Relaxed structures: C2/c BiVO4(010) on R-3m SnSb2Te4(0001)

3 cells of BiVO4(010) on 5 of SnSb2Te4(0001), with [102] along [10-10]; the film is strained by +3.8% and −0.1% in the plane and −1.4% along its normal. The learned potential PET-MAD placed the film on the substrate, for up to three pairs of terminations. DFT then relaxed up to 6 Å on each side of the interface, with the rest of the substrate held and the rest of the film rigid, and the same atoms of each slab alone.

The interface (24 Bi, 96 O, 20 Sb, 10 Sn, 40 Te and 24 V atoms), relaxed in r2SCAN+rVV10:
214
Lattice="0 7.5049 0 -10.8323 -3.7524 0 0 0 64" pbc="T T F"
Te -8.664 -2.498 7.406
Te -10.831 1.255 7.406
Te -6.498 1.255 7.406
Te -2.165 1.255 7.406
Te -4.331 5.007 7.406
Sb -10.828 -3.746 9.071
Sb -8.662 0.007 9.071
Sb -4.329 0.007 9.071
Sb -6.495 3.759 9.071
Sb -2.162 3.759 9.071
Te -6.501 -1.249 11.054
Te -8.668 2.504 11.054
Te -4.335 2.504 11.054
Te -0.002 2.504 11.054
Te -2.168 6.256 11.054
Sn -8.666 -2.502 12.927
Sn -6.499 1.251 12.927
Sn -2.167 1.251 12.927
Sn -4.333 5.003 12.927
Sn 0 5.003 12.927
Te -8.666 0 14.808
Te -4.333 0 14.808
Te 0 0 14.808
Te -6.499 3.752 14.808
Te -2.167 3.752 14.808
Sb -6.499 -1.251 16.783
Sb -8.666 2.502 16.783
Sb -4.333 2.502 16.783
Sb 0 2.502 16.783
Sb -2.167 6.254 16.783
Te -8.666 -2.502 18.441
Te -6.499 1.251 18.441
Te -2.167 1.251 18.441
Te -4.333 5.003 18.441
Te 0 5.003 18.441
Te -8.666 0 21.517
Te -4.333 0 21.517
Te 0 0 21.517
Te -6.499 3.752 21.517
Te -2.167 3.752 21.517
Sb -6.499 -1.251 23.175
Sb -8.666 2.502 23.175
Sb -4.333 2.502 23.175
Sb 0 2.502 23.175
Sb -2.167 6.254 23.175
Te -8.666 -2.502 25.15
Te -6.499 1.251 25.15
Te -2.167 1.251 25.15
Te -4.333 5.003 25.15
Te 0 5.003 25.15
Sn -8.666 0 27.031
Sn -4.333 0 27.031
Sn 0 0 27.031
Sn -6.499 3.752 27.031
Sn -2.167 3.752 27.031
Te -6.501 -1.263 28.915
Te -8.682 2.525 28.933
Te -4.319 2.483 28.877
Te -0.01 2.505 28.94
Te -2.152 6.25 28.879
Sb -4.366 5.036 30.838
Sb -8.669 -2.485 30.888
Sb -6.497 1.268 30.901
Sb -2.159 1.288 30.879
Sb -0.009 5.033 30.953
Te -4.399 -0.053 32.52
Te -6.467 3.779 32.483
Te -10.83 -3.718 32.56
Te -8.64 0.098 32.562
Te -2.165 3.712 32.557
O -7.404 -2.062 35.022
O -10.064 -1.571 35.027
O -3.788 1.704 35.033
O -6.471 2.053 35.043
O -0.189 5.33 35.025
O -2.827 5.92 35.006
V -8.738 -1.845 35.984
Bi -8.738 1.853 35.977
V -5.125 1.884 35.999
Bi -1.514 1.918 35.962
V -1.512 5.637 35.974
Bi -5.126 5.659 35.995
O -8.412 -0.26 36.826
O -1.17 -0.29 36.8
O -5.399 0.297 36.84
O -4.859 3.462 36.842
O -1.871 4.046 36.799
O -9.047 4.081 36.809
O -6.555 -2.197 37.744
O -10.181 1.53 37.746
O -2.939 1.531 37.739
O -7.315 2.238 37.746
O -0.079 2.26 37.74
O -3.679 5.983 37.742
V -10.539 0.014 38.598
Bi -6.929 0.015 38.641
V -3.32 0.014 38.579
Bi -10.541 3.769 38.596
V -6.925 3.766 38.571
Bi -3.321 3.763 38.622
O -1.985 -0.385 39.54
O -8.253 4.169 39.539
O -9.199 -0.386 39.56
O -4.647 0.412 39.555
O -5.603 3.366 39.552
O -1.049 4.165 39.553
O -6.482 -1.454 40.62
O -7.375 1.483 40.62
O -0.153 1.483 40.62
O -10.092 2.299 40.62
O -2.871 2.299 40.62
O -3.764 5.236 40.62
Bi -8.735 -1.864 41.528
Bi -5.124 1.888 41.528
Bi -1.513 5.641 41.528
V -8.735 1.889 41.575
V -1.513 1.889 41.575
V -5.124 5.642 41.575
O -4.748 -0.425 42.466
O -9.107 0.449 42.464
O -1.885 0.449 42.464
O -8.359 3.328 42.466
O -1.137 3.328 42.466
O -5.496 4.202 42.464
O -10.163 -2.303 43.422
O -7.301 -1.426 43.422
O -6.553 1.45 43.422
O -3.691 2.326 43.422
O -2.942 5.202 43.422
O -0.08 6.079 43.422
V -6.93 0.013 44.315
V -10.541 3.765 44.315
V -3.319 3.765 44.315
Bi -10.541 0.016 44.358
Bi -3.319 0.016 44.358
Bi -6.93 3.769 44.358
O -5.569 -0.395 45.267
O -8.291 0.423 45.267
O -1.069 0.423 45.267
O -9.179 3.357 45.267
O -1.958 3.357 45.267
O -4.68 4.176 45.267
O -7.375 -2.269 46.319
O -10.092 -1.454 46.319
O -3.764 1.483 46.319
O -6.482 2.299 46.319
O -0.153 5.236 46.319
O -2.871 6.051 46.319
Bi -8.735 1.888 47.227
Bi -1.513 1.888 47.227
Bi -5.124 5.641 47.227
V -8.735 -1.863 47.273
V -5.124 1.889 47.273
V -1.513 5.642 47.273
O -8.359 -0.425 48.165
O -5.496 0.449 48.163
O -4.748 3.328 48.165
O -9.107 4.202 48.163
O -1.885 4.202 48.163
O -1.137 7.08 48.165
O -10.163 1.45 49.121
O -2.942 1.45 49.121
O -7.301 2.326 49.121
O -0.08 2.326 49.121
O -6.553 5.202 49.121
O -3.691 6.079 49.121
V -10.541 0.013 50.014
V -3.319 0.013 50.014
V -6.93 3.765 50.014
Bi -6.93 0.016 50.057
Bi -10.541 3.769 50.057
Bi -3.319 3.769 50.057
O -9.179 -0.395 50.966
O -1.958 -0.395 50.966
O -4.68 0.423 50.966
O -5.569 3.357 50.966
O -8.291 4.176 50.966
O -1.069 4.176 50.966
O -6.463 -1.462 52.037
O -7.399 1.486 52.029
O -0.178 1.486 52.029
O -10.073 2.29 52.037
O -2.852 2.29 52.037
O -3.788 5.239 52.029
Bi -8.735 -1.86 52.982
V -8.735 1.882 52.993
Bi -5.125 1.892 52.982
V -1.514 1.882 52.993
V -5.125 5.635 52.993
Bi -1.514 5.644 52.982
O -4.749 -0.347 53.842
O -9.109 0.371 53.84
O -1.887 0.371 53.84
O -8.36 3.405 53.842
O -1.139 3.405 53.842
O -5.498 4.124 53.84
O -10.233 -2.17 54.775
O -7.26 -1.571 54.787
O -6.622 1.582 54.775
O -3.649 2.182 54.787
O -3.011 5.335 54.775
O -0.038 5.934 54.787
Bi -10.573 0 55.599
V -6.926 0.007 55.639
Bi -3.352 0 55.599
V -10.537 3.76 55.639
Bi -6.962 3.752 55.599
V -3.316 3.76 55.639
O -5.572 -0.235 56.575
O -8.232 0.258 56.608
O -1.01 0.258 56.608
O -9.183 3.517 56.575
O -1.961 3.517 56.575
O -4.621 4.01 56.608

The strained slab of C2/c BiVO4(010) alone (24 Bi, 96 O and 24 V atoms), relaxed in r2SCAN+rVV10:
144
Lattice="0 7.5049 0 -10.8323 -3.7524 0 0 0 35.84" pbc="T T F"
O -10.01 -1.584 7.106
O -6.396 2.171 7.105
O -2.786 5.92 7.105
O -7.35 -2.085 7.188
O -3.738 1.664 7.188
O -0.127 5.418 7.187
V -8.741 -1.863 8.095
Bi -8.814 1.871 8.136
V -5.129 1.889 8.095
Bi -1.591 1.87 8.136
Bi -5.203 5.623 8.135
V -1.517 5.642 8.095
O -5.494 0.296 8.914
O -9.103 4.048 8.914
O -1.88 4.049 8.915
O -8.465 -0.304 8.99
O -1.241 -0.303 8.988
O -4.851 3.449 8.988
O -6.554 -2.212 9.892
O -10.165 1.542 9.892
O -2.944 1.541 9.892
O -7.318 2.248 9.897
O -0.097 2.247 9.897
O -3.708 6.001 9.897
V -10.53 -0.001 10.731
V -3.309 -0.001 10.732
V -6.919 3.751 10.732
Bi -6.937 0.016 10.753
Bi -10.547 3.768 10.754
Bi -3.325 3.768 10.752
O -9.204 -0.393 11.709
O -1.982 -0.393 11.709
O -4.647 0.413 11.682
O -5.593 3.36 11.71
O -8.257 4.166 11.682
O -1.035 4.166 11.681
O -6.481 -1.454 12.766
O -7.374 1.483 12.766
O -0.153 1.483 12.766
O -10.092 2.298 12.766
O -2.871 2.298 12.766
O -3.764 5.235 12.766
Bi -8.735 -1.865 13.675
V -8.734 1.889 13.721
Bi -5.124 1.888 13.675
V -1.513 1.889 13.721
V -5.124 5.641 13.721
Bi -1.513 5.64 13.675
O -4.748 -0.425 14.613
O -9.107 0.449 14.61
O -1.885 0.449 14.61
O -8.359 3.327 14.613
O -1.137 3.327 14.613
O -5.496 4.201 14.61
O -10.163 -2.303 15.569
O -7.301 -1.427 15.568
O -6.552 1.449 15.569
O -3.691 2.326 15.568
O -2.942 5.202 15.569
O -0.08 6.078 15.568
Bi -10.541 0.016 16.505
V -6.93 0.012 16.461
Bi -3.319 0.016 16.505
V -10.54 3.765 16.461
Bi -6.93 3.768 16.505
V -3.319 3.765 16.461
O -5.568 -0.396 17.413
O -8.291 0.423 17.413
O -1.069 0.423 17.413
O -9.179 3.356 17.413
O -1.958 3.357 17.413
O -4.68 4.175 17.413
O -7.374 -2.27 18.465
O -10.092 -1.454 18.465
O -3.764 1.483 18.465
O -6.481 2.298 18.465
O -0.153 5.235 18.465
O -2.871 6.05 18.465
V -8.734 -1.864 19.42
Bi -8.735 1.888 19.373
V -5.124 1.889 19.42
Bi -1.513 1.888 19.373
Bi -5.124 5.64 19.373
V -1.513 5.641 19.42
O -8.359 -0.425 20.311
O -5.496 0.449 20.309
O -4.748 3.327 20.311
O -9.107 4.201 20.309
O -1.885 4.201 20.309
O -1.137 7.079 20.311
O -10.163 1.449 21.268
O -2.942 1.449 21.268
O -7.301 2.326 21.267
O -0.08 2.326 21.267
O -6.552 5.202 21.268
O -3.691 6.078 21.267
V -10.54 0.012 22.16
Bi -6.93 0.016 22.204
V -3.319 0.012 22.16
Bi -10.541 3.768 22.204
V -6.93 3.765 22.16
Bi -3.319 3.768 22.204
O -9.179 -0.396 23.112
O -1.958 -0.396 23.112
O -4.68 0.423 23.112
O -5.568 3.357 23.112
O -8.291 4.175 23.112
O -1.069 4.175 23.112
O -6.462 -1.463 24.183
O -7.399 1.486 24.176
O -0.177 1.486 24.176
O -10.073 2.289 24.183
O -2.852 2.289 24.183
O -3.788 5.238 24.176
Bi -8.735 -1.861 25.128
V -8.735 1.882 25.14
Bi -5.124 1.891 25.128
V -1.514 1.882 25.14
V -5.124 5.634 25.14
Bi -1.514 5.644 25.128
O -4.749 -0.348 25.988
O -9.108 0.371 25.986
O -1.887 0.371 25.986
O -8.36 3.404 25.988
O -1.138 3.404 25.988
O -5.498 4.123 25.986
O -10.232 -2.171 26.921
O -7.26 -1.571 26.933
O -6.622 1.582 26.921
O -3.649 2.181 26.933
O -3.011 5.334 26.921
O -0.038 5.934 26.933
Bi -10.573 -0.001 27.745
Bi -3.351 -0.001 27.745
Bi -6.962 3.751 27.745
V -6.926 0.007 27.785
V -10.537 3.759 27.785
V -3.315 3.759 27.785
O -5.572 -0.236 28.721
O -9.183 3.516 28.721
O -1.961 3.516 28.721
O -8.232 0.257 28.754
O -1.01 0.257 28.754
O -4.621 4.01 28.754

The interface (24 Bi, 96 O, 20 Sb, 10 Sn, 40 Te and 24 V atoms), relaxed in r2SCAN+rVV10:
214
Lattice="0 7.5049 0 -10.8323 -3.7524 0 0 0 64" pbc="T T F"
Te -8.664 -2.498 7.204
Te -10.831 1.255 7.204
Te -6.498 1.255 7.204
Te -2.165 1.255 7.204
Te -4.331 5.007 7.204
Sb -10.828 -3.746 8.869
Sb -8.662 0.007 8.869
Sb -4.329 0.007 8.869
Sb -6.495 3.759 8.869
Sb -2.162 3.759 8.869
Te -6.501 -1.249 10.852
Te -8.668 2.504 10.852
Te -4.335 2.504 10.852
Te -0.002 2.504 10.852
Te -2.168 6.256 10.852
Sn -8.666 -2.502 12.725
Sn -6.499 1.251 12.725
Sn -2.167 1.251 12.725
Sn -4.333 5.003 12.725
Sn 0 5.003 12.725
Te -8.666 0 14.606
Te -4.333 0 14.606
Te 0 0 14.606
Te -6.499 3.752 14.606
Te -2.167 3.752 14.606
Sb -6.499 -1.251 16.581
Sb -8.666 2.502 16.581
Sb -4.333 2.502 16.581
Sb 0 2.502 16.581
Sb -2.167 6.254 16.581
Te -8.666 -2.502 18.239
Te -6.499 1.251 18.239
Te -2.167 1.251 18.239
Te -4.333 5.003 18.239
Te 0 5.003 18.239
Te -8.666 0 21.315
Te -4.333 0 21.315
Te 0 0 21.315
Te -6.499 3.752 21.315
Te -2.167 3.752 21.315
Sb -6.499 -1.251 22.973
Sb -8.666 2.502 22.973
Sb -4.333 2.502 22.973
Sb 0 2.502 22.973
Sb -2.167 6.254 22.973
Te -8.666 -2.502 24.948
Te -6.499 1.251 24.948
Te -2.167 1.251 24.948
Te -4.333 5.003 24.948
Te 0 5.003 24.948
Sn -8.666 0 26.828
Sn -4.333 0 26.828
Sn 0 0 26.828
Sn -6.499 3.752 26.828
Sn -2.167 3.752 26.828
Te -6.471 -1.251 28.711
Te -8.669 2.478 28.691
Te -4.304 2.514 28.729
Te -0.036 2.494 28.692
Te -2.189 6.26 28.72
Sb -8.671 -2.486 30.662
Sb -10.811 1.298 30.667
Sb -6.531 1.29 30.685
Sb -2.149 1.31 30.721
Sb -4.362 5.059 30.726
Te -8.659 0.003 32.249
Te -10.746 3.743 32.344
Te -6.592 3.799 32.334
Te -4.367 0.035 32.372
Te -2.15 3.762 32.374
O -1.883 6.13 34.814
O -9.106 -1.431 34.904
O -5.436 2.301 34.87
O -8.434 1.193 35.108
O -1.235 1.247 35.073
O -4.798 4.943 35.067
Bi -5.041 -0.5 35.94
V -1.502 -0.233 35.897
V -5.086 3.486 35.921
V -8.717 -0.264 35.967
Bi -8.673 3.265 35.951
Bi -1.455 3.279 35.953
O -10.807 2.978 36.704
O -3.558 2.982 36.743
O -7.18 -0.781 36.754
O -2.987 0.028 36.849
O -6.582 3.778 36.849
O -10.199 0.028 36.905
O -8.358 1.984 37.748
O -1.134 1.96 37.746
O -4.737 5.71 37.747
O -9.132 -2.582 37.754
O -5.52 1.185 37.758
O -1.913 4.939 37.768
Bi -6.94 -2.195 38.639
Bi -10.557 1.574 38.646
V -10.521 -2.172 38.693
V -6.909 1.579 38.693
Bi -3.331 1.56 38.651
V -3.3 5.326 38.705
O -10.146 -0.772 39.609
O -2.925 -0.768 39.608
O -7.334 0.166 39.561
O -0.112 0.17 39.565
O -6.531 2.978 39.607
O -3.721 3.909 39.572
O -8.367 -2.623 40.599
O -5.505 -1.746 40.599
O -4.756 1.129 40.599
O -9.116 2.006 40.599
O -1.894 2.006 40.599
O -1.145 4.882 40.599
Bi -8.744 -0.304 41.535
V -5.133 -0.308 41.491
Bi -1.523 -0.304 41.535
V -8.744 3.445 41.491
Bi -5.134 3.449 41.535
V -1.522 3.445 41.491
O -3.772 -0.716 42.443
O -6.494 0.103 42.443
O -7.383 3.037 42.443
O -0.161 3.037 42.443
O -10.105 3.855 42.443
O -2.884 3.855 42.443
O -8.296 -1.774 43.495
O -9.189 1.163 43.495
O -1.967 1.163 43.495
O -4.685 1.978 43.495
O -5.578 4.915 43.495
O -1.074 5.731 43.495
Bi -10.549 -2.184 44.404
V -6.938 -2.183 44.45
V -10.549 1.569 44.45
Bi -6.938 1.568 44.404
V -3.327 1.569 44.45
Bi -3.328 5.321 44.404
O -6.562 -0.745 45.342
O -3.7 0.129 45.339
O -10.173 3.007 45.342
O -2.951 3.007 45.342
O -7.31 3.882 45.339
O -0.089 3.882 45.339
O -9.116 -1.746 46.297
O -8.367 1.129 46.298
O -1.145 1.129 46.298
O -5.505 2.006 46.297
O -4.756 4.882 46.298
O -1.894 5.758 46.297
V -8.744 -0.308 47.19
Bi -5.134 -0.304 47.234
V -1.522 -0.308 47.19
Bi -8.744 3.449 47.234
V -5.133 3.445 47.19
Bi -1.523 3.449 47.234
O -7.383 -0.716 48.142
O -10.105 0.103 48.142
O -2.884 0.103 48.142
O -3.772 3.037 48.142
O -6.494 3.855 48.142
O -0.161 6.789 48.142
O -9.189 -2.589 49.194
O -5.578 1.163 49.194
O -8.296 1.978 49.194
O -1.074 1.978 49.194
O -1.967 4.915 49.194
O -4.685 5.731 49.194
V -10.549 -2.183 50.149
Bi -6.938 -2.184 50.102
Bi -10.549 1.568 50.102
V -6.938 1.569 50.149
Bi -3.328 1.568 50.102
V -3.327 5.321 50.149
O -10.173 -0.745 51.041
O -2.951 -0.745 51.041
O -7.31 0.129 51.038
O -0.089 0.129 51.038
O -6.562 3.007 51.041
O -3.7 3.882 51.038
O -8.34 -2.651 52.021
O -4.729 1.101 52.021
O -1.119 4.854 52.021
O -5.531 -1.71 52.069
O -9.142 2.043 52.069
O -1.92 2.043 52.069
V -5.103 -0.298 52.935
V -8.713 3.454 52.935
V -1.492 3.454 52.935
Bi -8.751 -0.316 53.011
Bi -1.529 -0.316 53.011
Bi -5.14 3.436 53.011
O -3.72 -0.702 53.871
O -6.553 0.103 53.882
O -7.331 3.051 53.871
O -0.109 3.051 53.871
O -10.164 3.855 53.882
O -2.942 3.855 53.882
O -8.381 -1.861 54.77
O -4.77 1.891 54.77
O -1.159 5.644 54.77
O -8.985 1.085 54.922
O -1.764 1.085 54.922
O -5.374 4.838 54.922
Bi -10.465 -2.389 55.68
V -6.906 -2.139 55.737
Bi -6.854 1.364 55.68
V -10.517 1.614 55.737
V -3.295 1.614 55.737
Bi -3.243 5.116 55.68
O -6.626 -0.66 56.561
O -10.237 3.092 56.561
O -3.015 3.092 56.561
O -3.68 0.47 56.805
O -7.29 4.222 56.805
O -0.069 4.222 56.805

The strained slab of C2/c BiVO4(010) alone (24 Bi, 96 O and 24 V atoms), relaxed in r2SCAN+rVV10:
144
Lattice="0 7.5049 0 -10.8323 -3.7524 0 0 0 35.84" pbc="T T F"
O -9.102 -1.412 6.943
O -5.49 2.34 6.943
O -1.879 6.092 6.943
O -8.427 1.209 7.183
O -1.206 1.208 7.183
O -4.817 4.96 7.183
V -8.711 -0.267 8.006
V -1.489 -0.267 8.006
V -5.1 3.485 8.006
Bi -5.047 -0.52 8.061
Bi -8.657 3.232 8.062
Bi -1.436 3.232 8.062
O -7.179 -0.804 8.819
O -10.79 2.949 8.82
O -3.568 2.949 8.82
O -10.193 0.01 8.971
O -2.972 0.009 8.971
O -6.582 3.762 8.971
O -9.135 -2.593 9.864
O -5.525 1.159 9.864
O -8.36 1.969 9.854
O -1.138 1.969 9.854
O -1.914 4.912 9.864
O -4.749 5.721 9.854
Bi -6.944 -2.202 10.732
Bi -10.555 1.551 10.732
Bi -3.334 1.55 10.732
V -10.518 -2.184 10.8
V -6.907 1.568 10.8
V -3.297 5.321 10.8
O -10.141 -0.785 11.712
O -2.919 -0.785 11.711
O -7.336 0.157 11.664
O -0.114 0.157 11.664
O -6.53 2.968 11.711
O -3.725 3.91 11.664
O -8.368 -2.631 12.701
O -5.506 -1.754 12.701
O -4.757 1.122 12.701
O -9.117 1.998 12.701
O -1.895 1.998 12.701
O -1.146 4.874 12.701
Bi -8.745 -0.312 13.637
V -5.134 -0.315 13.594
Bi -1.524 -0.312 13.637
V -8.745 3.437 13.594
Bi -5.135 3.441 13.637
V -1.523 3.437 13.594
O -3.773 -0.723 14.546
O -6.495 0.095 14.546
O -7.384 3.029 14.546
O -0.162 3.029 14.546
O -10.106 3.848 14.546
O -2.885 3.848 14.546
O -8.297 -1.782 15.598
O -9.19 1.155 15.598
O -1.968 1.155 15.598
O -4.686 1.97 15.598
O -5.579 4.908 15.598
O -1.075 5.723 15.598
Bi -10.55 -2.192 16.506
Bi -6.939 1.56 16.506
Bi -3.329 5.313 16.506
V -6.939 -2.191 16.552
V -10.55 1.561 16.552
V -3.328 1.561 16.552
O -6.563 -0.753 17.444
O -3.7 0.121 17.442
O -10.174 2.999 17.444
O -2.952 2.999 17.444
O -7.311 3.874 17.442
O -0.09 3.874 17.442
O -9.117 -1.754 18.4
O -8.368 1.122 18.4
O -1.146 1.122 18.4
O -5.506 1.998 18.4
O -4.757 4.874 18.4
O -1.895 5.751 18.4
V -8.745 -0.315 19.293
Bi -5.135 -0.312 19.336
V -1.523 -0.315 19.293
Bi -8.745 3.441 19.336
V -5.134 3.437 19.293
Bi -1.524 3.441 19.336
O -7.384 -0.723 20.244
O -10.106 0.095 20.244
O -2.885 0.095 20.244
O -3.773 3.029 20.244
O -6.495 3.848 20.244
O -0.162 6.781 20.244
O -9.19 -2.597 21.297
O -5.579 1.155 21.297
O -8.297 1.97 21.297
O -1.075 1.971 21.297
O -1.968 4.908 21.297
O -4.686 5.723 21.297
Bi -6.939 -2.192 22.205
Bi -10.55 1.56 22.205
Bi -3.329 1.56 22.205
V -10.55 -2.191 22.251
V -6.939 1.561 22.251
V -3.328 5.314 22.251
O -10.174 -0.753 23.143
O -2.952 -0.753 23.143
O -7.311 0.121 23.141
O -0.09 0.121 23.141
O -6.563 2.999 23.143
O -3.7 3.874 23.141
O -8.341 -2.659 24.124
O -4.73 1.094 24.124
O -1.119 4.846 24.124
O -5.532 -1.717 24.171
O -9.143 2.035 24.171
O -1.921 2.035 24.171
V -5.103 -0.306 25.038
V -8.714 3.446 25.038
V -1.493 3.446 25.038
Bi -8.752 -0.324 25.113
Bi -1.53 -0.324 25.113
Bi -5.141 3.429 25.113
O -3.721 -0.71 25.973
O -6.554 0.095 25.984
O -7.331 3.043 25.973
O -0.11 3.043 25.973
O -10.165 3.847 25.984
O -2.943 3.847 25.984
O -8.382 -1.869 26.872
O -4.771 1.883 26.872
O -1.16 5.636 26.872
O -8.986 1.078 27.024
O -1.764 1.078 27.024
O -5.375 4.83 27.024
Bi -10.466 -2.396 27.783
V -6.907 -2.146 27.839
Bi -6.855 1.356 27.783
V -10.518 1.606 27.839
V -3.296 1.606 27.839
Bi -3.244 5.108 27.783
O -6.627 -0.668 28.663
O -10.238 3.084 28.663
O -3.016 3.084 28.663
O -3.681 0.462 28.907
O -7.291 4.214 28.907
O -0.07 4.214 28.907
